Relaxed point defects in CdPb2S3 (P3m1)

Each is one defect in a periodic cell, named by the atoms that it adds and removes. Nearby atoms may have rearranged, and its site needn't be the most stable one. Unless it was free, the lattice is the bulk crystal's, which may come from another functional.

Cd in place of one S atom (Cd13Pb24S35, charge -1, atomic moments summing to 0.5 μB), loosely relaxed in r2SCAN+rVV10:
72
Lattice="0 0 9.9877 12.2506 7.0729 0 0 14.1457 0" pbc="T T T"
Cd 2.077 3.513 0.037
Pb 4.078 7.068 0.046
Cd 8.203 7.133 0.023
Pb 12.232 7.081 0.043
Cd 6.135 10.569 0.007
Cd 10.195 10.613 0.018
Cd 12.24 14.143 0.008
Cd 10.264 17.675 0.002
Cd 6.267 3.662 0.065
Pb 8.137 14.152 0.101
S 4.037 11.71 1.448
S 8.364 4.843 1.523
S 12.23 11.777 1.464
Cd 5.857 15.556 1.534
S 3.923 4.702 1.619
S 1.881 8.319 1.585
S 6.277 8.33 1.604
S 10.078 8.37 1.602
S 0.033 11.598 1.581
S 8.155 11.586 1.589
S 2.173 15.366 1.573
S 10.379 15.421 1.573
Pb 6.096 13.022 3.119
Pb 6.145 5.842 3.238
Pb 2.01 5.902 3.246
Cd 0.022 9.421 3.247
Pb 8.193 16.552 3.175
Pb 10.258 5.929 3.259
Pb 4.097 9.436 3.265
Cd 8.156 9.434 3.262
Pb 12.243 9.446 3.26
Pb 2.08 12.961 3.271
Pb 10.211 12.965 3.265
Cd 3.989 2.432 3.381
S 10.245 17.576 4.811
S 8.167 7.199 4.887
S 1.939 10.536 4.902
S 6.223 10.512 4.941
S 10.098 10.556 4.879
S 12.224 14.289 4.918
S 6.064 17.628 4.943
S 2.136 3.495 4.957
S 4.104 7.006 5.009
S 8.145 14.145 4.999
S 4.084 14.224 4.994
S 0.058 14.168 5.057
Pb 4.097 11.764 6.637
Pb 4.123 4.671 6.746
Pb 2.021 8.252 6.695
Pb 6.166 8.264 6.69
Pb 10.196 8.273 6.7
Pb 8.148 11.763 6.673
Pb 12.224 11.797 6.709
Pb 6.121 15.335 6.736
Pb 10.2 15.313 6.706
Pb 8.166 18.83 6.684
Pb 12.213 18.815 6.661
Pb 2.095 15.343 6.758
S 2.053 12.832 8.42
S 8.29 16.606 8.397
S 10.133 19.99 8.434
S 0.001 2.473 8.49
S 1.942 5.822 8.459
S 6.255 5.827 8.51
S 0.018 9.409 8.509
S 4.081 9.536 8.458
S 6.007 12.887 8.482
S 10.284 12.908 8.478
S 8.19 9.421 8.554
S 4.078 16.394 8.61
Cd 3.924 13.984 9.913
Cd 2.014 10.542 9.984

Cd in place of one S atom (Cd13Pb24S35, charge -3, atomic moments summing to 0.5 μB), loosely relaxed in r2SCAN+rVV10:
72
Lattice="0 0 9.9877 12.2506 7.0729 0 0 14.1457 0" pbc="T T T"
Cd 2.06 3.52 0.036
Pb 4.074 7.062 0.05
Cd 8.205 7.114 0.021
Pb 12.242 7.084 0.034
Cd 2.035 10.552 0.002
Cd 6.126 10.557 0.007
Cd 10.173 10.626 0.016
Cd 12.223 14.156 0.01
Cd 10.263 17.692 0.004
Cd 4.038 14.036 0.056
Pb 8.078 14.215 0.142
Cd 6.255 17.745 0.053
S 8.353 4.85 1.496
S 4.034 11.622 1.461
S 12.21 11.797 1.464
Cd 5.842 15.517 1.547
S 2.021 1.241 1.561
S 3.912 4.734 1.567
S 1.879 8.314 1.597
S 6.272 8.312 1.605
S 10.065 8.367 1.606
S 0.03 11.623 1.598
S 8.144 11.576 1.57
S 10.394 15.44 1.566
Pb 6.114 13.092 3.133
Pb 8.076 16.472 3.113
Pb 0.002 2.365 3.246
Pb 6.127 5.805 3.235
Pb 2.029 5.878 3.242
Cd 0.004 9.429 3.249
Cd 4.066 2.349 3.332
Pb 4.106 9.431 3.27
Cd 8.15 9.445 3.254
Pb 2.102 12.986 3.262
Pb 10.187 12.972 3.258
Pb 10.25 20.043 3.26
S 2.184 3.454 4.919
S 8.151 7.201 4.862
S 1.927 10.544 4.872
S 6.234 10.522 4.933
S 10.094 10.563 4.864
S 12.223 14.267 4.884
S 10.342 17.612 4.907
S 4.106 7.018 4.978
S 0.053 14.159 5.015
S 8.146 14.159 5.047
S 6.086 17.655 5.036
S 4.071 14.169 5.105
Pb 2.032 8.242 6.679
Pb 6.153 8.259 6.68
Pb 10.192 8.269 6.686
Pb 4.092 11.77 6.672
Pb 8.148 11.781 6.698
Pb 12.232 11.786 6.699
Pb 10.215 15.33 6.703
Pb 8.168 18.839 6.667
Pb 12.234 18.824 6.666
Pb 4.112 4.65 6.753
Pb 2.09 15.331 6.769
Pb 6.111 15.333 6.771
S 4.083 9.5 8.439
S 6.05 12.809 8.418
S 8.329 16.629 8.365
S 10.135 19.995 8.42
S 4.015 2.365 8.517
S 6.254 5.819 8.521
S 1.908 5.858 8.459
S 0.056 9.44 8.521
S 8.182 9.388 8.537
S 12.21 9.558 8.488
S 2.164 12.902 8.52
S 10.318 12.894 8.451

Cd in place of one S atom (Cd13Pb24S35, charge -5, atomic moments summing to 0.4 μB), relaxed in r2SCAN+rVV10:
72
Lattice="0 0 9.9877 12.2506 7.0729 0 0 14.1457 0" pbc="T T T"
Pb 4.089 7.014 0.006
Cd 8.196 7.11 0.033
Cd 2.028 10.565 0.02
Cd 6.144 10.567 0.027
Cd 10.164 10.615 0.018
Pb 0.068 14.18 0.039
Pb 8.118 14.174 0.014
Cd 12.223 14.186 0.032
Cd 10.254 17.684 0.029
S 0.021 4.701 1.405
S 4.087 11.803 1.412
S 8.097 18.816 1.368
S 12.203 18.653 1.549
S 10.003 8.31 1.555
S 1.886 8.379 1.577
S 6.253 8.375 1.581
S 8.2 11.593 1.568
S 10.383 15.372 1.58
S 4.095 4.665 1.738
S 6.081 15.364 1.747
S 2.124 15.367 1.796
Cd 4.104 2.372 3.178
Pb 0.031 2.331 3.264
Pb 2.083 5.862 3.266
Pb 6.105 5.863 3.259
Pb 10.198 5.887 3.251
Cd 0.001 9.429 3.271
Pb 4.084 9.444 3.27
Cd 8.167 9.432 3.268
Pb 2.032 13.005 3.265
Pb 6.123 13.018 3.269
Pb 10.224 12.957 3.267
Pb 8.132 16.501 3.262
S 2.109 3.459 4.899
S 12.166 7.025 4.89
S 4.087 7.117 4.926
S 0.012 7.203 4.904
S 8.166 7.186 4.912
S 1.906 10.545 4.897
S 6.256 10.549 4.901
S 10.091 10.525 4.89
S 8.22 14.121 4.921
S 4.053 14.224 4.914
S 6.024 17.619 4.878
S 10.314 17.622 4.911
Pb 2.039 8.261 6.691
Pb 6.14 8.26 6.679
Pb 10.19 8.261 6.694
Pb 0.002 11.765 6.697
Pb 4.092 11.767 6.677
Pb 8.178 11.775 6.693
Pb 12.241 11.801 6.688
Pb 10.229 15.332 6.681
Pb 8.183 18.867 6.694
Pb 4.073 4.474 6.811
Pb 2.213 15.42 6.793
Pb 5.918 15.427 6.813
S 1.827 6.025 8.422
S 12.045 9.539 8.432
S 2.04 12.734 8.429
S 6.137 12.727 8.411
S 10.137 5.854 8.458
S 6.343 6.053 8.455
S 0.025 9.414 8.472
S 4.088 9.523 8.467
S 8.159 9.458 8.473
S 10.293 12.926 8.46
S 8.407 16.604 8.451
Cd 4.052 16.479 8.781
Cd 6.208 3.585 9.813
Cd 1.953 3.595 9.921
Cd 4.088 14.037 9.936

Pb in place of one S atom (Cd12Pb25S35, charge -2), relaxed in r2SCAN+rVV10:
72
Lattice="0 0 9.9877 12.2506 7.0729 0 0 14.1457 0" pbc="T T T"
Cd 1.868 3.627 -0.001
Pb 4.09 7.03 0.016
Cd 8.195 7.109 0.025
Cd 2.018 10.561 0.025
Cd 6.144 10.559 0.027
Cd 10.159 10.604 0.023
Cd 4.076 13.942 0.001
Pb 0.039 14.163 0.023
Pb 8.134 14.167 0.019
Cd 12.22 14.181 0.026
Cd 10.258 17.681 0.024
S 4.076 11.771 1.443
S 12.237 11.781 1.438
S 8.157 18.849 1.417
S 1.884 8.329 1.589
S 6.279 8.338 1.582
S 10.047 8.321 1.593
S 8.159 11.606 1.587
S 10.366 15.408 1.581
S 12.235 18.683 1.592
S 4.093 4.638 1.735
S 2.105 15.357 1.75
S 6.066 15.365 1.738
Cd 4.084 2.357 3.189
Pb 0.011 2.339 3.273
Pb 2.063 5.879 3.266
Pb 6.118 5.873 3.258
Cd 0.005 9.424 3.263
Pb 4.079 9.427 3.273
Cd 8.168 9.432 3.263
Pb 2.033 12.982 3.273
Pb 6.128 12.987 3.267
Pb 10.206 12.958 3.275
Pb 8.149 16.502 3.261
Pb 10.206 20.034 3.273
S 2.145 3.464 4.913
S 4.083 7.128 4.938
S 8.17 7.196 4.928
S 1.932 10.526 4.901
S 6.23 10.535 4.917
S 10.084 10.549 4.899
S 8.224 14.109 4.937
S 4.077 14.261 4.917
S 12.243 14.269 4.917
S 6.023 17.618 4.916
S 10.322 17.618 4.927
S 12.182 21.177 4.923
Pb 4.075 4.611 6.693
Pb 2.019 8.26 6.703
Pb 6.148 8.259 6.695
Pb 10.185 8.268 6.696
Pb 0.007 11.751 6.695
Pb 4.086 11.761 6.686
Pb 8.166 11.754 6.703
Pb 12.232 11.796 6.692
Pb 10.229 15.335 6.696
Pb 2.119 15.363 6.72
Pb 6.038 15.36 6.7
Pb 8.188 18.869 6.681
S 1.869 5.96 8.437
S 12.124 9.528 8.444
S 2.065 12.802 8.443
S 6.101 12.785 8.433
S 6.294 5.963 8.453
S 0.015 9.431 8.514
S 8.174 9.435 8.514
S 4.084 9.516 8.479
S 10.285 12.919 8.475
S 8.31 16.606 8.452
S 10.134 19.992 8.47
Pb 4.084 16.499 8.811
Cd 6.298 3.635 9.944

Pb in place of one S atom (Cd12Pb25S35, charge -1, atomic moments summing to 0.6 μB), loosely relaxed in r2SCAN+rVV10:
72
Lattice="0 0 9.9877 12.2506 7.0729 0 0 14.1457 0" pbc="T T T"
Pb 4.081 7.046 0.017
Cd 8.2 7.117 0.023
Cd 2.013 10.558 0.014
Cd 6.147 10.551 0.02
Cd 10.154 10.6 0.015
Pb 0.036 14.162 0.029
Pb 8.144 14.151 0.018
Cd 12.213 14.189 0.021
Cd 10.268 17.683 0.022
Cd 6.332 17.795 0.018
S 12.227 11.79 1.45
S 4.08 11.76 1.452
S 8.223 18.888 1.468
S 1.883 8.323 1.588
S 6.287 8.331 1.586
S 10.061 8.33 1.6
S -0.001 11.617 1.597
S 8.153 11.61 1.584
S 10.363 15.419 1.585
S 4.143 4.578 1.655
S 6.043 15.437 1.663
S 2.081 15.345 1.766
Pb 2.064 5.874 3.25
Cd 4.072 16.494 3.207
Pb 0.011 2.359 3.268
Pb 6.117 5.87 3.259
Cd 0.008 9.43 3.255
Pb 4.071 9.407 3.276
Cd 8.174 9.432 3.255
Pb 2.051 12.972 3.269
Pb 6.125 12.992 3.253
Pb 10.186 12.962 3.279
Pb 8.146 16.502 3.263
Pb 10.233 20.049 3.286
S 2.154 3.465 4.919
S 0.008 7.183 4.9
S 8.17 7.181 4.916
S 1.93 10.52 4.902
S 6.227 10.552 4.901
S 10.078 10.55 4.9
S 4.081 14.271 4.923
S 6.016 17.615 4.916
S 10.309 17.624 4.914
S 4.082 7.083 4.97
S 8.185 14.132 4.971
S 0.024 14.158 5.028
Pb 4.106 4.633 6.718
Pb 2.025 8.266 6.701
Pb 6.147 8.26 6.691
Pb 10.168 8.278 6.705
Pb 0.006 11.732 6.702
Pb 4.086 11.765 6.677
Pb 8.172 11.756 6.699
Pb 12.235 11.793 6.68
Pb 2.06 15.333 6.669
Pb 10.231 15.334 6.692
Pb 6.075 15.378 6.724
Pb 8.182 18.862 6.674
S 1.874 5.958 8.436
S 12.127 9.515 8.423
S 2.056 12.812 8.423
S 6.101 12.79 8.432
S 6.267 5.92 8.464
S 0.005 9.429 8.518
S 8.167 9.427 8.518
S 4.089 9.517 8.472
S 10.289 12.92 8.47
S 8.264 16.605 8.462
S 10.119 19.985 8.467
Pb 4.027 16.467 8.793
Cd 1.837 3.642 9.974
Cd 4.075 13.912 9.98

Pb in place of one S atom (Cd12Pb25S35, charge -3, atomic moments summing to 0.4 μB), relaxed in r2SCAN+rVV10:
72
Lattice="0 0 9.9877 12.2506 7.0729 0 0 14.1457 0" pbc="T T T"
Pb 4.086 7.027 0.014
Cd 8.187 7.111 0.025
Cd 2.021 10.559 0.021
Cd 6.146 10.564 0.025
Cd 10.158 10.606 0.022
Pb 0.043 14.164 0.047
Pb 8.13 14.163 0.022
Cd 12.224 14.182 0.028
Cd 10.254 17.672 0.023
S 4.089 11.781 1.446
S 12.249 11.786 1.444
S 8.151 18.844 1.424
S 10.019 8.326 1.572
S 1.876 8.355 1.589
S 6.267 8.352 1.59
S 8.179 11.59 1.583
S 10.37 15.39 1.589
S 12.228 18.652 1.567
S 4.095 4.653 1.737
S 6.069 15.368 1.745
S 2.126 15.367 1.76
Cd 4.094 2.365 3.174
Pb 0.011 2.324 3.262
Pb 2.065 5.878 3.257
Pb 6.117 5.882 3.251
Cd 0 9.426 3.269
Pb 4.078 9.433 3.276
Cd 8.168 9.427 3.267
Pb 2.022 12.988 3.262
Pb 6.129 12.992 3.257
Pb 10.21 12.956 3.277
Pb 8.155 16.497 3.256
Pb 10.217 20.039 3.271
S 2.137 3.453 4.927
S 4.086 7.133 4.937
S 8.176 7.196 4.933
S 1.914 10.53 4.911
S 6.25 10.533 4.914
S 10.083 10.533 4.906
S 8.228 14.111 4.939
S 4.062 14.253 4.94
S 12.248 14.278 4.919
S 6.016 17.615 4.903
S 10.328 17.62 4.93
S 12.179 21.175 4.929
Pb 4.076 4.601 6.679
Pb 2.021 8.265 6.705
Pb 6.148 8.262 6.696
Pb 10.191 8.26 6.708
Pb 0.003 11.761 6.708
Pb 4.088 11.755 6.672
Pb 8.172 11.755 6.703
Pb 12.231 11.799 6.683
Pb 10.233 15.333 6.699
Pb 2.117 15.363 6.715
Pb 6.026 15.367 6.685
Pb 8.184 18.865 6.686
S 1.865 5.954 8.434
S 2.078 12.779 8.45
S 6.096 12.785 8.428
S 6.298 5.971 8.459
S 0.012 9.416 8.504
S 8.16 9.441 8.504
S 4.084 9.534 8.483
S 12.107 9.546 8.455
S 10.301 12.913 8.48
S 8.317 16.602 8.458
S 10.119 19.986 8.473
Pb 4.082 16.501 8.822
Cd 6.305 17.783 9.936
Cd 1.86 3.634 9.978
Cd 4.082 13.935 9.979
